Relaxed point defects in In7Ir8K15O30 (P-1)

Each is one defect in a periodic cell, named by the atoms that it adds and removes. Nearby atoms may have rearranged, and its site needn't be the most stable one. Unless it was free, the lattice is the bulk crystal's, which may come from another functional.

In in place of one O atom (In15Ir16K30O59, charge -2, atomic moments summing to 0.9 μB), loosely relaxed in r2SCAN:
120
Lattice="-0.4189 -11.8454 0.002 11.858 0.003 -0.0054 -0.4451 -5.0028 11.6333" pbc="T T T"
In -0.29 -11.725 0.028
Ir 6.872 -7.092 -0.001
O 7.787 -10.725 0.946
O 0.977 -3.696 0.926
O 10.974 -9.768 0.982
O 2.294 -9.235 0.978
O 8.654 -7.639 0.968
O 3.264 -6.009 1.043
O 6.359 -5.297 0.994
O 4.092 -2.933 0.968
O 2.061 -0.544 0.975
O 4.562 -11.533 1.055
O 5.549 -8.375 1.067
O 0.065 -6.879 1.055
O 9.619 -4.521 1.06
O 7.24 -2.073 1.066
In 10.449 -1.333 1.472
K 0.926 -10.571 2.811
K 3.319 -12.879 2.866
K 6.549 -12.062 2.882
K 4.1 -9.76 2.922
K 7.329 -8.902 2.89
K 10.496 -8.084 2.86
K 1.865 -7.398 2.899
K 5.049 -6.559 2.927
K 8.161 -5.878 2.886
K 11.457 -4.873 2.861
K 2.783 -4.267 2.877
K 5.84 -3.484 2.864
K 0.844 -1.981 2.977
K 9.508 -10.926 3.062
K 8.875 -2.885 3.132
O 0.528 -8.732 4.743
O 5.065 -13.371 4.753
O -0.46 -11.891 4.779
O 2.812 -11.039 4.816
O 5.981 -10.322 4.819
O 3.608 -7.901 4.799
O 9.988 -6.342 4.766
O 1.414 -5.511 4.795
O 7.63 -4.051 4.847
O 10.98 -3.126 4.834
O 2.322 -2.458 4.833
O 8.295 -12.576 4.862
O 9.071 -9.379 4.922
O 6.897 -7.055 4.862
O 4.591 -4.818 4.854
Ir 10.075 -13.165 5.808
In 1.414 -12.382 5.818
Ir 4.602 -11.58 5.804
Ir 7.784 -10.777 5.839
Ir 2.308 -9.231 5.793
In 5.488 -8.431 5.822
In 0.002 -6.852 5.81
Ir 3.188 -6.082 5.791
Ir 0.92 -3.716 5.794
In 4.14 -2.906 5.843
In 6.877 -13.951 5.856
In 10.989 -9.998 5.855
Ir 8.667 -7.607 5.867
Ir 6.367 -5.289 5.877
In 9.591 -4.485 5.874
O 0.006 -13.791 6.759
O 6.398 -12.037 6.797
O 9.562 -11.364 6.8
O 4.074 -9.796 6.788
O 7.367 -8.952 6.833
O 1.895 -7.417 6.765
O 4.968 -6.559 6.817
O 8.168 -5.811 6.847
O 2.654 -4.301 6.762
O 8.755 -14.427 6.882
O 3.303 -12.853 6.892
O 1.005 -10.492 6.881
O 10.449 -8.107 6.895
O 11.473 -4.97 6.883
O 5.939 -3.485 6.913
K -0.411 -12.078 8.606
K 4.354 -4.741 8.615
K 1.838 -14.271 8.679
K 8.279 -12.619 8.735
K 2.826 -11 8.738
K 5.941 -10.28 8.698
K 9.137 -9.452 8.731
K 3.62 -7.883 8.712
K 6.874 -7.067 8.72
K 10.539 -15.003 8.775
K 5.118 -13.358 8.761
K 0.504 -8.68 8.76
K 1.388 -5.561 8.753
K 7.753 -3.96 8.778
K 10.015 -6.328 8.886
O 11.053 -10.313 10.254
O 6.084 -5.171 10.288
O 3.645 -14.702 10.509
O 1.437 -12.43 10.502
O 5.439 -8.474 10.531
O 9.078 -16.248 10.623
O 0.6 -15.442 10.601
O 6.927 -13.869 10.622
O 10.105 -13.223 10.628
O 4.66 -11.52 10.636
O 7.716 -10.833 10.55
O 2.384 -9.174 10.616
O 0.08 -6.933 10.611
O 3.138 -6.024 10.623
O 8.693 -7.606 10.664
In 5.493 -15.274 11.541
In 9.649 -11.293 11.544
In 0.928 -10.559 11.522
In 5.043 -6.541 11.548
Ir 2.374 -16.032 11.6
Ir 8.707 -14.438 11.618
Ir 0.068 -13.645 11.604
In 3.253 -12.878 11.623
Ir 4.14 -9.731 11.622
In 7.323 -8.934 11.627
Ir 10.549 -8.262 11.593
Ir 1.876 -7.377 11.609
Ir 8.101 -5.736 11.597

One K vacancy (In35Ir40K74O150, charge -1), loosely relaxed in r2SCAN:
299
Lattice="11.4128 -4.9998 11.6279 12.2768 11.8483 -0.0074 -5.5232 15.2652 5.8164" pbc="T T T"
In 0 0.002 0
In 4.086 3.959 0.001
In 8.173 7.895 -0.003
O -0.475 1.911 0.987
O 2.685 2.599 0.964
O 3.676 5.848 1.049
O 6.765 6.535 0.977
O 10.862 10.486 0.986
O 7.754 9.783 1.073
K 1.393 1.354 2.853
K 4.489 2.123 2.949
K 2.209 4.577 2.946
K 5.445 5.312 2.94
K 8.591 6.012 2.883
K 2.993 7.613 2.899
K 6.262 8.363 2.883
K 9.586 9.269 2.915
K 0.811 9.808 2.881
K 12.717 9.978 2.862
K 4.007 10.779 2.876
K 7.295 11.63 2.93
K 10.415 12.404 2.886
K 8.222 14.762 2.92
K 11.353 15.595 2.868
K 9.139 17.887 2.886
K 4.934 13.937 2.956
O 10.432 5.489 4.728
O 8.125 7.861 4.73
O 14.513 9.433 4.75
O 5.866 10.334 4.74
O 0.368 11.791 4.736
O 12.224 11.811 4.73
O 8.55 19.7 4.742
O 6.291 22.176 4.741
O 3.222 0.83 4.838
O 6.384 1.525 4.817
O 4.009 3.973 4.827
O 7.326 4.789 4.813
O 11.424 8.737 4.825
O 2.651 9.423 4.779
O -2.712 11.095 4.836
O 9.139 11.11 4.825
O 3.641 12.672 4.838
O 6.81 13.368 4.817
O -1.929 14.231 4.838
O 9.927 14.247 4.842
O 1.383 14.974 4.75
O 13.243 14.983 4.752
O 4.449 15.811 4.827
O 7.761 16.641 4.821
O 10.834 17.313 4.788
O 2.271 18.21 4.83
O 5.433 18.896 4.843
O 1.854 6.385 4.893
O 5.002 7.05 4.852
O -0.416 8.737 4.897
Ir 5.01 0.274 5.812
Ir 8.2 1.058 5.804
Ir 2.725 2.635 5.824
In 5.906 3.429 5.805
Ir 9.099 4.217 5.797
In 12.288 5.006 5.807
Ir 3.625 5.794 5.837
Ir 6.815 6.577 5.811
In 10.012 7.379 5.805
Ir 13.199 8.163 5.811
In 4.527 8.955 5.821
In 16.389 8.966 5.816
In 7.716 9.734 5.797
Ir -0.945 10.532 5.834
Ir 10.911 10.537 5.803
In 2.232 11.311 5.812
In 14.092 11.325 5.805
Ir 5.43 12.117 5.81
Ir -3.234 12.893 5.811
Ir 8.623 12.903 5.808
In -0.039 13.682 5.809
In 11.819 13.703 5.805
Ir 3.149 14.476 5.816
In 6.34 15.272 5.807
Ir -2.339 16.058 5.806
Ir 9.516 16.059 5.83
In 0.846 16.848 5.813
In 12.702 16.876 5.794
Ir 4.047 17.638 5.813
Ir 7.243 18.424 5.817
In 10.46 19.215 5.793
Ir 1.757 20.002 5.816
In 4.954 20.805 5.818
In 8.15 21.572 5.799
Ir 5.85 23.959 5.809
Ir 1.345 8.161 5.869
O 6.819 -0.2 6.781
O 9.976 0.483 6.786
O 4.503 2.062 6.806
O 7.801 2.885 6.785
O 2.317 4.45 6.797
O 14.181 4.458 6.78
O 5.456 5.319 6.81
O 8.609 6.02 6.779
O 3.137 7.583 6.83
O 14.973 7.59 6.789
O 0.83 9.98 6.83
O 12.687 9.96 6.79
O 7.239 11.64 6.777
O -1.464 12.342 6.804
O 10.399 12.327 6.79
O 4.92 13.908 6.802
O -3.635 14.723 6.797
O 8.205 14.713 6.808
O 2.741 16.301 6.785
O 5.859 17.169 6.804
O 9.027 17.872 6.794
O 3.533 19.43 6.793
O 7.657 23.485 6.776
O 10.864 3.718 6.861
O 11.885 6.889 6.883
O 6.385 8.362 6.883
O 18.239 8.368 6.882
O 9.596 9.265 6.865
O 4.125 10.838 6.89
O 15.979 10.839 6.883
O 1.818 13.21 6.887
O 13.673 13.206 6.887
O -0.57 15.561 6.874
O 11.289 15.558 6.881
O 0.442 18.733 6.89
O 12.306 18.735 6.926
O 6.799 20.21 6.885
O 10.013 21.109 6.879
O 4.538 22.679 6.886
K 8.668 -0.785 8.728
K 11.801 -0.047 8.703
K 6.356 1.551 8.687
K 9.527 2.384 8.689
K 12.795 3.205 8.742
K 4.048 3.955 8.705
K 15.902 3.955 8.705
K 7.313 4.751 8.668
K 13.705 6.323 8.732
K 4.959 7.059 8.699
K 16.814 7.07 8.693
K 8.214 7.883 8.748
K 2.66 9.428 8.71
K 14.519 9.434 8.705
K 5.942 10.314 8.74
K 17.803 10.327 8.741
K 9.083 11.057 8.715
K 0.362 11.803 8.702
K 12.224 11.8 8.694
K 3.645 12.683 8.732
K 15.506 12.693 8.731
K 6.769 13.388 8.682
K -1.908 14.237 8.692
K 9.951 14.229 8.685
K 1.348 15.055 8.744
K 13.212 15.059 8.737
K 4.464 15.796 8.697
K 7.735 16.595 8.664
K 2.252 18.166 8.732
K 14.122 18.163 8.734
K 5.372 18.909 8.687
K 8.64 19.732 8.738
K 6.365 22.166 8.734
K 9.506 22.907 8.712
K 10.435 5.52 8.763
K 20.073 7.891 8.751
K 11.393 8.721 8.753
K 10.854 17.368 8.758
K 11.811 20.571 8.752
O 13.629 -0.567 10.537
O 11.363 1.909 10.514
O 17.72 3.388 10.543
O 6.279 15.227 10.544
O 10.502 -1.374 10.648
O 8.147 0.995 10.564
O 14.633 2.68 10.632
O 5.863 3.382 10.552
O 9.117 4.264 10.621
O 12.315 4.966 10.596
O 15.438 5.828 10.642
O 6.874 6.556 10.568
O 18.735 6.555 10.568
O 9.945 7.392 10.638
O 21.8 7.384 10.638
O 13.246 8.213 10.634
O 4.492 8.906 10.562
O 16.349 8.911 10.553
O 7.767 9.788 10.645
O 19.622 9.787 10.639
O 2.186 11.279 10.562
O 14.046 11.283 10.553
O 5.478 12.153 10.646
O 17.334 12.159 10.642
O 8.569 12.85 10.567
O -0.073 13.754 10.56
O 11.787 13.755 10.556
O 3.191 14.528 10.643
O 15.053 14.532 10.647
O 9.559 16.096 10.65
O 12.726 16.79 10.639
O 3.982 17.658 10.645
O 7.3 18.399 10.563
O 10.363 19.234 10.644
O 13.667 20.056 10.641
O 8.19 21.635 10.642
O 10.929 10.476 10.655
O 15.846 17.661 10.659
O 11.35 22.321 10.661
Ir 12.315 -1.855 11.599
In 13.191 1.317 11.631
Ir 16.399 2.11 11.614
In 7.746 2.89 11.622
Ir 10.925 3.698 11.573
Ir 14.116 4.479 11.597
In 5.467 5.261 11.636
In 17.307 5.263 11.629
Ir 8.647 6.053 11.625
Ir 20.502 6.055 11.63
In 11.833 6.837 11.627
Ir 15.015 7.637 11.621
In 6.351 8.422 11.636
In 18.205 8.425 11.632
Ir 9.545 9.215 11.626
Ir 21.402 9.219 11.619
Ir 12.735 9.999 11.628
In 4.073 10.796 11.634
In 15.932 10.799 11.632
Ir 7.256 11.581 11.631
Ir 19.116 11.583 11.625
In 10.448 12.382 11.634
In 1.776 13.155 11.624
In 13.637 13.156 11.621
Ir 4.966 13.955 11.62
Ir 16.83 13.957 11.622
In 8.151 14.739 11.623
Ir 11.347 15.539 11.625
Ir 14.541 16.324 11.628
In 5.875 17.111 11.622
Ir 9.065 17.899 11.629
In 12.251 18.691 11.627
Ir 15.439 19.484 11.626
Ir 9.963 21.061 11.628
Ir 13.155 21.846 11.632
In 10.046 0.553 11.65
O 12.721 3.233 12.525
O 11.885 -0.09 12.637
O 9.637 2.427 12.646
O 15.875 3.894 12.604
O 10.417 5.474 12.596
O 13.716 6.296 12.601
O 8.245 7.878 12.603
O 20.097 7.878 12.599
O 11.357 8.747 12.614
O 14.52 9.442 12.605
O 9.029 11.008 12.607
O 20.889 11.011 12.594
O 6.741 13.381 12.606
O 18.61 13.381 12.604
O 13.153 15.064 12.597
O 16.317 15.749 12.61
O 10.834 17.328 12.618
O 14.139 18.151 12.615
O 11.776 20.594 12.62
O 14.944 21.289 12.606
O 7.327 4.781 12.706
O 4.929 7.134 12.696
O 16.778 7.136 12.691
O 5.944 10.308 12.709
O 17.8 10.307 12.707
O 12.296 11.785 12.699
O 3.654 12.687 12.687
O 15.515 12.688 12.687
O 10.036 14.257 12.699
O 7.731 16.628 12.695
K 9.249 4.153 14.548
K 9.975 7.334 14.514
K 13.222 8.14 14.483
K 10.868 10.476 14.508
K 8.573 12.847 14.521
K 15.005 14.478 14.536
K 18.164 15.213 14.509
K 12.687 16.815 14.502
K 15.874 17.648 14.507
K 13.648 20.02 14.489
K 6.879 6.605 14.568
K 7.763 9.724 14.55
K 14.133 11.305 14.564
K 5.452 12.141 14.575
K 17.338 12.15 14.567
K 11.856 13.74 14.558
K 9.556 16.106 14.555
K 16.773 20.782 14.584
O 7.307 11.603 16.435
O 10.407 12.328 16.364
O 14.485 16.273 16.382
O 18.638 20.208 16.443
O 11.396 15.573 16.457
O 15.471 19.516 16.465
